Relaxed structures from a DFT study of a vacancy of Mo beside a vacancy of S in free-standing monolayer 2H-MoS2

They can include metastable forms and reference structures, such as a clean host or a free molecule. Learned potentials proposed many of the starting structures, and made any amorphous part.

A slab (Mo35S71, charge +1, net moment 1 μB), relaxed in rev-vdW-DF2:
106
Lattice="19.0201 0 0 -9.5101 16.4719 0 0 0 19" pbc="T T F"
S 3.098 1.838 7.949
S 6.323 1.842 7.934
S 9.51 1.838 7.933
S 12.698 1.842 7.936
S -1.581 4.563 7.91
S 1.582 4.566 7.908
S 4.755 4.584 7.932
S 7.925 4.579 7.931
S 11.095 4.579 7.931
S 14.266 4.583 7.934
S -3.171 7.323 7.929
S 0 7.306 7.938
S 3.172 7.325 7.928
S 6.343 7.324 7.93
S 9.51 7.323 7.931
S 12.677 7.323 7.93
S -4.748 10.058 7.93
S -1.581 10.061 7.93
S 1.581 10.061 7.931
S 4.748 10.059 7.931
S 7.929 10.071 7.931
S 11.091 10.07 7.93
S -6.301 12.787 7.922
S -3.157 12.807 7.928
S 0 12.811 7.931
S 3.157 12.808 7.929
S 6.301 12.788 7.925
S 9.509 12.847 7.949
S -4.741 15.554 7.926
S -1.583 15.562 7.93
S 1.583 15.562 7.931
S 4.743 15.554 7.929
S 15.923 1.836 7.953
S -7.889 15.515 7.966
S 7.896 15.518 7.975
Mo 6.343 0.006 9.499
Mo 9.51 0.006 9.5
Mo 12.677 0.006 9.5
S 0.003 1.127 9.5
Mo -1.527 2.826 9.502
Mo 1.528 2.829 9.499
Mo 4.73 2.76 9.499
Mo 7.919 2.752 9.499
Mo 11.101 2.751 9.5
Mo 14.29 2.759 9.501
Mo -3.17 5.499 9.501
Mo 0 5.456 9.5
Mo 3.171 5.5 9.5
Mo 6.341 5.496 9.5
Mo 9.51 5.494 9.5
Mo 12.68 5.496 9.5
Mo -4.754 8.233 9.5
Mo -1.587 8.231 9.5
Mo 1.587 8.231 9.5
Mo 4.755 8.234 9.5
Mo 7.927 8.24 9.5
Mo 11.094 8.24 9.499
Mo -6.334 10.967 9.499
Mo -3.164 10.977 9.499
Mo 0 10.978 9.5
Mo 3.164 10.977 9.5
Mo 6.334 10.968 9.501
Mo 9.51 10.994 9.5
Mo -7.854 13.717 9.499
Mo -4.738 13.718 9.499
Mo -1.581 13.729 9.499
Mo 1.581 13.729 9.5
Mo 4.738 13.718 9.501
Mo 7.854 13.718 9.501
Mo -6.323 16.463 9.496
Mo 6.322 16.463 9.504
S 3.097 1.837 11.047
S -7.897 15.517 11.025
S 7.889 15.515 11.034
S 6.322 1.842 11.064
S 9.51 1.838 11.066
S 12.696 1.842 11.065
S 15.921 1.838 11.052
S -1.581 4.565 11.092
S 1.583 4.565 11.091
S 4.755 4.583 11.066
S 7.925 4.579 11.068
S 11.095 4.579 11.068
S 14.265 4.584 11.068
S -3.172 7.324 11.072
S 0 7.306 11.062
S 3.172 7.325 11.071
S 6.343 7.324 11.069
S 9.51 7.323 11.068
S 12.677 7.324 11.069
S -4.748 10.059 11.069
S -1.582 10.061 11.069
S 1.581 10.061 11.069
S 4.748 10.059 11.07
S 7.929 10.07 11.069
S 11.092 10.07 11.068
S -6.301 12.787 11.075
S -3.157 12.807 11.07
S -0.001 12.811 11.068
S 3.156 12.807 11.072
S 6.301 12.787 11.078
S 9.51 12.847 11.051
S -4.744 15.554 11.07
S -1.583 15.562 11.068
S 1.582 15.562 11.069
S 4.74 15.553 11.074

A slab (Mo80S161, charge +1, net moment 1 μB), relaxed in r2SCAN+rVV10:
241
Lattice="28.5506 0 0 -14.2753 24.7256 0 0 0 19" pbc="T T F"
S 6.321 1.843 7.947
S 9.509 1.838 7.945
S 12.687 1.836 7.945
S 15.864 1.836 7.945
S 19.042 1.838 7.946
S 22.23 1.843 7.948
S -1.584 4.575 7.919
S 1.583 4.575 7.918
S 4.756 4.587 7.944
S 7.928 4.582 7.944
S 11.102 4.581 7.944
S 14.276 4.581 7.944
S 17.449 4.581 7.945
S 20.623 4.582 7.945
S 23.795 4.587 7.946
S -3.178 7.337 7.942
S 0 7.317 7.95
S 3.177 7.337 7.941
S 6.347 7.33 7.942
S 9.518 7.327 7.943
S 12.69 7.326 7.943
S 15.861 7.326 7.944
S 19.033 7.327 7.944
S 22.203 7.33 7.944
S -4.761 10.077 7.943
S -1.586 10.073 7.944
S 1.586 10.073 7.943
S 4.761 10.077 7.942
S 7.933 10.074 7.943
S 11.104 10.073 7.943
S 14.275 10.072 7.943
S 17.447 10.072 7.944
S 20.618 10.074 7.944
S -6.344 12.819 7.943
S -3.172 12.82 7.943
S 0 12.82 7.944
S 3.172 12.82 7.943
S 6.344 12.82 7.943
S 9.518 12.819 7.943
S 12.69 12.818 7.943
S 15.861 12.818 7.943
S 19.033 12.819 7.944
S -7.927 15.562 7.943
S -4.756 15.566 7.944
S -1.585 15.568 7.944
S 1.585 15.568 7.944
S 4.756 15.566 7.943
S 7.927 15.562 7.943
S 11.104 15.564 7.944
S 14.275 15.565 7.944
S 17.447 15.564 7.943
S -9.506 18.301 7.943
S -6.338 18.311 7.943
S -3.17 18.315 7.944
S 0 18.316 7.944
S 3.17 18.316 7.944
S 6.338 18.311 7.943
S 9.506 18.301 7.944
S 12.693 18.314 7.943
S 15.858 18.314 7.943
S -11.06 21.032 7.937
S 11.059 21.032 7.938
S -7.914 21.056 7.941
S -4.753 21.064 7.944
S -1.585 21.066 7.944
S 1.585 21.066 7.944
S 4.753 21.064 7.944
S 7.914 21.057 7.942
S -9.502 23.805 7.941
S -6.343 23.815 7.944
S -3.172 23.815 7.945
S 0 23.815 7.945
S 3.172 23.815 7.945
S 6.343 23.815 7.945
S 9.504 23.806 7.942
S 3.092 1.836 7.962
S 25.46 1.835 7.966
S 14.276 21.096 7.963
S -12.644 23.757 7.972
S 12.648 23.758 7.976
Mo 6.345 0.006 9.5
Mo 9.515 0.005 9.5
Mo 12.689 0.005 9.5
Mo 15.862 0.005 9.501
Mo 19.035 0.005 9.501
Mo 22.205 0.006 9.501
S 0 1.158 9.503
Mo -1.528 2.844 9.501
Mo 1.528 2.844 9.499
Mo 4.728 2.762 9.499
Mo 7.918 2.752 9.499
Mo 11.098 2.751 9.5
Mo 14.275 2.751 9.5
Mo 17.452 2.751 9.501
Mo 20.633 2.752 9.501
Mo 23.823 2.762 9.501
Mo -3.175 5.51 9.501
Mo 0 5.467 9.5
Mo 3.175 5.51 9.499
Mo 6.342 5.5 9.499
Mo 9.515 5.497 9.499
Mo 12.689 5.496 9.5
Mo 15.862 5.496 9.501
Mo 19.035 5.497 9.501
Mo 22.208 5.5 9.501
Mo -4.761 8.247 9.5
Mo -1.589 8.241 9.5
Mo 1.589 8.241 9.499
Mo 4.761 8.247 9.499
Mo 7.932 8.243 9.499
Mo 11.104 8.242 9.5
Mo 14.275 8.242 9.5
Mo 17.447 8.242 9.5
Mo 20.618 8.243 9.501
Mo -6.346 10.99 9.5
Mo -3.173 10.989 9.5
Mo 0 10.987 9.499
Mo 3.173 10.989 9.499
Mo 6.346 10.99 9.499
Mo 9.519 10.988 9.499
Mo 12.69 10.988 9.5
Mo 15.861 10.988 9.5
Mo 19.032 10.988 9.5
Mo -7.93 13.733 9.5
Mo -4.758 13.734 9.5
Mo -1.586 13.735 9.5
Mo 1.586 13.735 9.499
Mo 4.758 13.734 9.499
Mo 7.93 13.733 9.499
Mo 11.104 13.734 9.5
Mo 14.275 13.734 9.5
Mo 17.446 13.734 9.5
Mo -9.513 16.474 9.499
Mo -6.342 16.48 9.5
Mo -3.171 16.483 9.5
Mo 0 16.484 9.5
Mo 3.171 16.483 9.5
Mo 6.342 16.48 9.5
Mo 9.513 16.474 9.5
Mo 12.69 16.483 9.5
Mo 15.861 16.483 9.499
Mo -7.922 19.225 9.5
Mo -4.755 19.231 9.5
Mo -1.585 19.233 9.5
Mo 1.585 19.233 9.5
Mo 4.755 19.231 9.5
Mo 7.922 19.225 9.5
Mo 11.094 19.21 9.5
Mo 14.275 19.239 9.499
Mo 17.456 19.21 9.499
Mo -12.613 21.966 9.5
Mo -9.496 21.967 9.5
Mo -6.338 21.98 9.5
Mo -3.17 21.982 9.5
Mo 0 21.982 9.5
Mo 3.17 21.982 9.5
Mo 6.338 21.98 9.5
Mo 9.496 21.967 9.5
Mo 12.613 21.965 9.499
Mo -11.088 24.71 9.498
Mo 11.088 24.71 9.503
S 3.091 1.835 11.035
S 25.459 1.835 11.039
S 0 7.318 11.05
S 14.275 21.096 11.036
S -12.649 23.758 11.023
S 12.645 23.757 11.027
S 6.32 1.843 11.052
S 9.508 1.838 11.055
S 12.687 1.836 11.056
S 15.864 1.836 11.056
S 19.042 1.837 11.056
S 22.23 1.843 11.054
S -1.583 4.576 11.082
S 1.584 4.576 11.08
S 4.756 4.587 11.054
S 7.928 4.582 11.055
S 11.101 4.581 11.056
S 14.275 4.581 11.056
S 17.449 4.581 11.057
S 20.623 4.582 11.057
S 23.795 4.587 11.056
S -3.177 7.338 11.059
S 3.178 7.337 11.058
S 6.347 7.33 11.056
S 9.518 7.327 11.056
S 12.689 7.327 11.056
S 15.861 7.327 11.057
S 19.033 7.327 11.057
S 22.204 7.33 11.057
S -4.761 10.077 11.057
S -1.586 10.073 11.055
S 1.586 10.073 11.055
S 4.761 10.077 11.056
S 7.933 10.074 11.055
S 11.104 10.073 11.056
S 14.275 10.072 11.056
S 17.446 10.073 11.057
S 20.618 10.074 11.057
S -6.344 12.82 11.056
S -3.172 12.82 11.056
S 0 12.82 11.055
S 3.172 12.82 11.055
S 6.344 12.819 11.056
S 9.518 12.819 11.055
S 12.69 12.818 11.056
S 15.861 12.818 11.056
S 19.033 12.819 11.056
S -7.927 15.562 11.056
S -4.756 15.566 11.056
S -1.585 15.567 11.056
S 1.585 15.567 11.055
S 4.756 15.566 11.056
S 7.927 15.562 11.056
S 11.104 15.564 11.056
S 14.275 15.565 11.055
S 17.447 15.564 11.056
S -9.506 18.301 11.056
S -6.338 18.311 11.056
S -3.17 18.315 11.056
S 0 18.316 11.056
S 3.17 18.315 11.056
S 6.338 18.311 11.057
S 9.506 18.301 11.056
S 12.693 18.314 11.056
S 15.858 18.314 11.056
S -11.06 21.032 11.061
S 11.06 21.032 11.062
S -7.914 21.056 11.058
S -4.753 21.064 11.056
S -1.585 21.065 11.056
S 1.585 21.065 11.056
S 4.753 21.064 11.056
S 7.914 21.056 11.059
S -9.504 23.806 11.058
S -6.343 23.815 11.056
S -3.172 23.815 11.056
S 0 23.815 11.056
S 3.172 23.815 11.056
S 6.343 23.815 11.057
S 9.502 23.805 11.059

A slab (Mo35S71), relaxed in rev-vdW-DF2:
106
Lattice="19.0201 0 0 -9.5101 16.4719 0 0 0 19" pbc="T T F"
S 3.102 1.829 7.949
S 6.326 1.841 7.936
S 9.51 1.838 7.936
S 12.694 1.841 7.935
S 15.919 1.829 7.949
S -1.578 4.545 7.915
S 1.578 4.545 7.914
S 4.754 4.581 7.935
S 7.925 4.584 7.934
S 11.095 4.584 7.934
S 14.266 4.581 7.935
S -3.169 7.316 7.93
S 0 7.294 7.939
S 3.169 7.316 7.929
S 6.344 7.33 7.934
S 9.51 7.333 7.934
S 12.676 7.33 7.934
S -4.744 10.057 7.932
S -1.58 10.052 7.932
S 1.58 10.052 7.932
S 4.744 10.057 7.932
S 7.931 10.088 7.934
S 11.09 10.088 7.934
S -6.3 12.794 7.934
S -3.15 12.8 7.929
S 0 12.801 7.932
S 3.151 12.8 7.928
S 6.3 12.794 7.934
S -7.838 15.528 7.931
S 7.84 15.528 7.933
S -4.719 15.553 7.933
S -1.576 15.555 7.931
S 1.575 15.555 7.93
S 4.72 15.553 7.933
S 9.51 12.886 7.955
Mo 6.36 0.004 9.5
Mo 9.51 0.001 9.501
Mo 12.66 0.004 9.5
S -0.001 1.074 9.501
Mo -1.523 2.791 9.5
Mo 1.523 2.79 9.499
Mo 4.732 2.755 9.5
Mo 7.919 2.754 9.501
Mo 11.101 2.754 9.501
Mo 14.288 2.755 9.5
Mo 0 5.444 9.5
Mo -3.167 5.491 9.501
Mo 3.167 5.491 9.5
Mo 6.341 5.499 9.501
Mo 9.51 5.501 9.501
Mo 12.68 5.499 9.501
Mo -4.75 8.232 9.501
Mo -1.585 8.222 9.501
Mo 1.585 8.222 9.501
Mo 4.75 8.232 9.501
Mo 7.928 8.252 9.501
Mo 11.092 8.252 9.501
Mo -6.326 10.97 9.501
Mo -3.159 10.971 9.501
Mo 0 10.968 9.501
Mo 3.159 10.971 9.501
Mo 6.327 10.97 9.501
Mo 9.51 11.02 9.501
Mo -4.723 13.715 9.5
Mo -1.577 13.721 9.501
Mo 1.577 13.721 9.501
Mo 4.724 13.715 9.5
Mo -7.852 13.765 9.499
Mo 7.852 13.765 9.499
Mo -6.312 16.454 9.498
Mo 6.312 16.454 9.5
S 3.101 1.828 11.05
S 9.51 12.888 11.043
S 6.325 1.841 11.065
S 9.51 1.838 11.065
S 12.695 1.841 11.065
S 15.919 1.828 11.05
S -1.578 4.544 11.086
S 1.578 4.543 11.085
S 4.754 4.581 11.066
S 7.925 4.583 11.068
S 11.095 4.583 11.068
S 14.266 4.581 11.066
S -3.169 7.315 11.072
S 0 7.293 11.062
S 3.169 7.315 11.072
S 6.344 7.329 11.069
S 9.51 7.333 11.068
S 12.676 7.329 11.069
S -4.744 10.057 11.07
S -1.58 10.052 11.07
S 1.58 10.052 11.07
S 4.745 10.057 11.07
S 7.931 10.089 11.067
S 11.089 10.089 11.068
S -6.301 12.795 11.066
S -3.151 12.8 11.073
S 0 12.801 11.07
S 3.151 12.8 11.073
S 6.301 12.795 11.066
S -7.842 15.53 11.063
S 7.84 15.53 11.065
S -4.721 15.554 11.066
S -1.576 15.556 11.071
S 1.576 15.556 11.071
S 4.72 15.553 11.066

A slab (Mo80S161), relaxed in r2SCAN+rVV10:
241
Lattice="28.5506 0 0 -14.2753 24.7256 0 0 0 19" pbc="T T F"
S 6.326 1.841 7.947
S 9.512 1.837 7.95
S 22.225 1.84 7.948
S -1.578 4.554 7.923
S 1.579 4.555 7.923
S 4.754 4.581 7.947
S 7.929 4.582 7.948
S 11.103 4.583 7.95
S 17.448 4.583 7.95
S 20.622 4.582 7.949
S 23.797 4.58 7.948
S -3.174 7.326 7.945
S 3.175 7.327 7.945
S 6.346 7.328 7.948
S 9.518 7.33 7.95
S 19.033 7.33 7.95
S 22.205 7.328 7.948
S -4.759 10.072 7.948
S -1.585 10.065 7.949
S 1.586 10.065 7.949
S 4.759 10.072 7.949
S 20.618 10.076 7.949
S -6.343 12.818 7.949
S -3.17 12.814 7.949
S 0 12.812 7.95
S 3.171 12.814 7.95
S 6.343 12.818 7.95
S 15.86 12.829 7.95
S 19.032 12.825 7.95
S -7.924 15.563 7.947
S -4.753 15.561 7.949
S -1.584 15.56 7.949
S 1.584 15.56 7.95
S 4.753 15.561 7.95
S 7.924 15.563 7.949
S 11.105 15.577 7.95
S 14.275 15.582 7.949
S 17.446 15.577 7.949
S -9.5 18.306 7.945
S -6.331 18.307 7.947
S -3.165 18.308 7.948
S 0 18.309 7.95
S 3.165 18.308 7.949
S 6.331 18.307 7.948
S 9.5 18.306 7.947
S 12.694 18.338 7.947
S 15.856 18.339 7.947
S -11.054 21.041 7.947
S 11.054 21.04 7.948
S -7.9 21.052 7.941
S -4.744 21.058 7.947
S -1.581 21.059 7.949
S 1.582 21.059 7.949
S 4.744 21.057 7.948
S 7.9 21.052 7.943
S -12.585 23.767 7.93
S -9.473 23.804 7.945
S -6.326 23.809 7.945
S -3.165 23.811 7.948
S 0 23.811 7.95
S 3.165 23.811 7.949
S 6.326 23.809 7.946
S 9.474 23.804 7.948
S 12.588 23.767 7.935
S 3.095 1.826 7.961
S 12.689 1.836 7.951
S 15.862 1.836 7.951
S 19.038 1.837 7.95
S 25.456 1.824 7.964
S 14.275 4.584 7.951
S 0 7.306 7.953
S 12.69 7.331 7.951
S 15.861 7.331 7.951
S 7.933 10.076 7.95
S 11.105 10.079 7.951
S 14.275 10.08 7.951
S 17.446 10.079 7.95
S 9.518 12.825 7.951
S 12.69 12.829 7.95
S 14.275 21.143 7.969
Mo 6.368 0.003 9.501
Mo 9.525 0.002 9.504
Mo 12.692 0.003 9.505
Mo 15.859 0.003 9.506
Mo 19.025 0.002 9.504
Mo 22.182 0.003 9.502
S 0.001 1.104 9.485
Mo -1.518 2.809 9.498
Mo 1.519 2.809 9.497
Mo 4.73 2.755 9.5
Mo 7.92 2.752 9.503
Mo 11.1 2.752 9.505
Mo 14.275 2.752 9.506
Mo 17.45 2.752 9.505
Mo 20.631 2.752 9.503
Mo 23.821 2.755 9.501
Mo -3.17 5.498 9.502
Mo 0 5.454 9.5
Mo 3.171 5.498 9.501
Mo 6.341 5.497 9.503
Mo 9.515 5.498 9.505
Mo 12.689 5.5 9.506
Mo 15.862 5.5 9.506
Mo 19.035 5.498 9.505
Mo 22.21 5.497 9.503
Mo -4.758 8.241 9.504
Mo -1.588 8.232 9.503
Mo 1.588 8.232 9.503
Mo 4.758 8.241 9.504
Mo 7.931 8.244 9.505
Mo 11.103 8.247 9.506
Mo 14.275 8.248 9.506
Mo 17.447 8.247 9.506
Mo 20.62 8.244 9.505
Mo -6.344 10.988 9.505
Mo -3.171 10.983 9.505
Mo 0 10.98 9.505
Mo 3.171 10.982 9.505
Mo 6.345 10.988 9.506
Mo 9.518 10.993 9.506
Mo 12.69 10.997 9.506
Mo 15.861 10.997 9.506
Mo 19.033 10.993 9.505
Mo -7.928 13.735 9.505
Mo -4.756 13.73 9.505
Mo -1.585 13.729 9.505
Mo 1.585 13.728 9.506
Mo 4.756 13.73 9.506
Mo 7.928 13.735 9.506
Mo 11.104 13.744 9.505
Mo 14.275 13.748 9.505
Mo 17.446 13.744 9.504
Mo -9.509 16.48 9.503
Mo -6.337 16.477 9.504
Mo -3.168 16.477 9.505
Mo 0 16.477 9.506
Mo 3.168 16.477 9.506
Mo 6.337 16.477 9.505
Mo 9.509 16.48 9.504
Mo 12.691 16.501 9.503
Mo 15.86 16.501 9.503
Mo -11.085 19.219 9.501
Mo -7.912 19.224 9.502
Mo -4.747 19.225 9.504
Mo -1.583 19.227 9.506
Mo 1.583 19.227 9.506
Mo 4.747 19.225 9.505
Mo 7.912 19.224 9.504
Mo 11.085 19.218 9.502
Mo 14.275 19.272 9.5
Mo -12.606 22.017 9.498
Mo -9.476 21.965 9.5
Mo -6.326 21.975 9.503
Mo -3.164 21.977 9.505
Mo 0 21.978 9.506
Mo 3.164 21.977 9.505
Mo 6.325 21.974 9.504
Mo 9.476 21.965 9.501
Mo 12.606 22.017 9.498
Mo -11.074 24.699 9.496
Mo 11.074 24.699 9.5
S 3.092 1.824 11.033
S 25.458 1.825 11.036
S 14.276 21.145 11.029
S 6.323 1.84 11.055
S 9.51 1.836 11.058
S 12.688 1.836 11.06
S 15.863 1.836 11.061
S 19.04 1.836 11.058
S 22.227 1.84 11.055
S -1.577 4.552 11.077
S 1.578 4.551 11.077
S 4.752 4.578 11.056
S 7.927 4.581 11.059
S 11.101 4.583 11.061
S 14.275 4.584 11.062
S 17.449 4.583 11.061
S 20.624 4.581 11.059
S 23.798 4.579 11.056
S -3.174 7.325 11.061
S 0 7.304 11.052
S 3.174 7.324 11.061
S 6.345 7.326 11.06
S 9.517 7.329 11.061
S 12.689 7.331 11.062
S 15.861 7.331 11.062
S 19.034 7.33 11.061
S 22.206 7.327 11.06
S -4.759 10.071 11.06
S -1.585 10.063 11.06
S 1.585 10.063 11.06
S 4.759 10.071 11.061
S 7.932 10.075 11.061
S 11.104 10.079 11.062
S 14.275 10.081 11.062
S 17.446 10.079 11.061
S 20.619 10.075 11.061
S -6.343 12.818 11.061
S -3.171 12.813 11.061
S 0 12.812 11.061
S 3.171 12.813 11.062
S 6.343 12.818 11.062
S 9.519 12.825 11.061
S 12.691 12.83 11.061
S 15.861 12.83 11.06
S 19.032 12.826 11.06
S -7.925 15.564 11.06
S -4.754 15.561 11.061
S -1.584 15.56 11.062
S 1.584 15.56 11.062
S 4.753 15.561 11.062
S 7.925 15.564 11.062
S 11.106 15.579 11.059
S 14.276 15.584 11.058
S 17.445 15.579 11.058
S -9.501 18.308 11.059
S -6.332 18.308 11.06
S -3.166 18.309 11.062
S 0 18.309 11.062
S 3.166 18.309 11.062
S 6.332 18.308 11.062
S 9.501 18.307 11.06
S 12.695 18.341 11.057
S 15.856 18.341 11.056
S -11.056 21.043 11.052
S 11.056 21.043 11.053
S -7.903 21.054 11.062
S -4.746 21.058 11.06
S -1.582 21.06 11.062
S 1.582 21.06 11.062
S 4.745 21.058 11.061
S 7.902 21.053 11.063
S -12.592 23.771 11.058
S -9.477 23.805 11.052
S -6.329 23.81 11.06
S -3.166 23.811 11.061
S 0 23.811 11.062
S 3.166 23.811 11.061
S 6.328 23.809 11.06
S 9.475 23.805 11.054
S 12.588 23.77 11.063

A slab (Mo35S71, charge -1, net moment 1 μB), relaxed in rev-vdW-DF2:
106
Lattice="19.0201 0 0 -9.5101 16.4719 0 0 0 19" pbc="T T F"
S 3.147 1.825 7.928
S 6.341 1.838 7.934
S 9.51 1.836 7.935
S 12.679 1.838 7.935
S 15.873 1.824 7.93
S -1.584 4.518 7.936
S 1.584 4.519 7.936
S 4.76 4.584 7.937
S 7.928 4.587 7.933
S 11.092 4.587 7.933
S 14.261 4.583 7.938
S -3.167 7.31 7.928
S 0 7.282 7.939
S 3.167 7.31 7.928
S 6.345 7.335 7.934
S 9.51 7.342 7.934
S 12.675 7.335 7.934
S -1.578 10.044 7.931
S 1.579 10.044 7.931
S -4.742 10.057 7.931
S 4.742 10.057 7.932
S 7.931 10.1 7.935
S 11.089 10.1 7.935
S -6.296 12.801 7.933
S -3.146 12.795 7.928
S 0 12.793 7.931
S 3.146 12.795 7.928
S 6.296 12.801 7.934
S -7.833 15.546 7.944
S -4.705 15.55 7.929
S -1.57 15.549 7.928
S 1.57 15.549 7.929
S 4.705 15.55 7.931
S 7.834 15.546 7.947
S 9.51 12.91 7.96
Mo 3.231 -0.001 9.499
Mo 15.789 -0.002 9.501
S 0 1.074 9.5
Mo 1.592 2.715 9.499
Mo 17.429 2.715 9.501
Mo 4.753 2.752 9.499
Mo 7.925 2.755 9.5
Mo 11.095 2.755 9.5
Mo 14.268 2.752 9.501
Mo 0 5.44 9.5
Mo -3.17 5.49 9.5
Mo 3.17 5.49 9.5
Mo 6.346 5.503 9.5
Mo 9.51 5.506 9.5
Mo 12.674 5.503 9.5
Mo -4.747 8.232 9.5
Mo -1.583 8.215 9.5
Mo 1.583 8.215 9.5
Mo 4.747 8.232 9.5
Mo 7.928 8.261 9.5
Mo 11.092 8.261 9.5
Mo -6.322 10.976 9.5
Mo -3.155 10.967 9.5
Mo 0 10.962 9.5
Mo 3.155 10.967 9.5
Mo 6.322 10.976 9.5
Mo 9.51 11.036 9.5
Mo -4.714 13.714 9.499
Mo -1.573 13.716 9.5
Mo 1.573 13.716 9.5
Mo 4.714 13.714 9.501
Mo -7.841 13.783 9.499
Mo 7.841 13.782 9.501
Mo -3.138 16.469 9.499
Mo 0 16.468 9.5
Mo 3.138 16.469 9.501
S 9.51 12.91 11.04
S 3.147 1.824 11.07
S 6.341 1.838 11.065
S 9.51 1.836 11.065
S 12.679 1.838 11.066
S 15.873 1.825 11.072
S -1.584 4.519 11.064
S 1.584 4.518 11.063
S 4.76 4.583 11.062
S 7.928 4.587 11.067
S 11.092 4.587 11.067
S 14.26 4.584 11.063
S -3.167 7.31 11.072
S 0 7.282 11.061
S 3.167 7.31 11.072
S 6.345 7.335 11.066
S 9.51 7.342 11.066
S 12.675 7.335 11.066
S -1.579 10.044 11.069
S 1.578 10.044 11.069
S -4.742 10.057 11.068
S 4.742 10.057 11.069
S 7.931 10.1 11.065
S 11.089 10.1 11.065
S -6.296 12.801 11.066
S -3.146 12.795 11.072
S 0 12.793 11.069
S 3.146 12.795 11.072
S 6.296 12.801 11.067
S -7.834 15.546 11.053
S -4.706 15.55 11.069
S -1.57 15.549 11.071
S 1.57 15.549 11.072
S 4.705 15.55 11.071
S 7.832 15.546 11.056
